Relaxed point defects in Ba7KFe3GeS16 (Pm)

Each is one defect in a periodic cell, named by the atoms that it adds and removes. Nearby atoms may have rearranged, and its site needn't be the most stable one. Unless it was free, the lattice is the bulk crystal's, which may come from another functional.

One S vacancy (Ba14Fe6Ge2K2S31, net moment 7.3 μB), relaxed in r2SCAN+rVV10:
55
Lattice="9.1832 -6.5844 -0.0205 9.1832 6.5844 -0.0205 18.0061 0 11.9153" pbc="T T T"
Fe 6.688 -3.295 0.802
Fe 6.688 3.295 0.802
S 13.693 -3.354 1.141
S 13.693 3.354 1.141
S 11.091 0 1.281
Ba 10.469 -3.117 1.435
Ba 10.469 3.117 1.435
S 7.665 -1.488 1.48
S 7.665 1.488 1.48
S 16.907 -1.58 1.655
S 16.907 1.58 1.655
Ba 4.874 0 1.945
Ba 14.106 0 2.04
S 21.112 -1.531 3.814
S 21.112 1.531 3.814
Ba 9.295 0 3.96
S 12.127 -1.523 4.132
Ba 18.36 0 4.074
S 12.127 1.523 4.132
S 18.249 -3.317 4.724
S 24.67 0 4.719
S 18.249 3.317 4.724
K 14.972 -3.279 4.871
K 14.972 3.279 4.871
Ge 20.44 -3.269 4.959
Ge 20.44 3.269 4.959
S 15.49 0 5.135
Ba 22.031 0 6.547
Fe 25.538 0 6.762
Ba 12.698 0 6.92
S 21.199 -3.172 7.032
S 21.199 3.172 7.032
S 27.736 0 7.076
Fe 16.367 0 7.153
S 18.701 0 7.466
S 24.618 -1.647 7.784
S 24.618 1.647 7.784
Ba 18.158 -3.316 7.951
Ba 18.158 3.316 7.951
S 15.429 -1.718 8.106
S 15.429 1.718 8.106
Fe 20.002 0 9.605
S 22.221 0 9.809
Ba 22.201 -3.244 9.959
Ba 22.201 3.244 9.959
S 28.586 -1.767 10.411
Ba 25.8 0 10.441
S 28.586 1.767 10.411
S 25.212 -3.337 10.616
S 31.738 0 10.599
S 25.212 3.337 10.616
S 19.301 -1.771 10.651
S 19.301 1.771 10.651
Ba 16.574 0 10.768
Fe 29.609 0 11.104
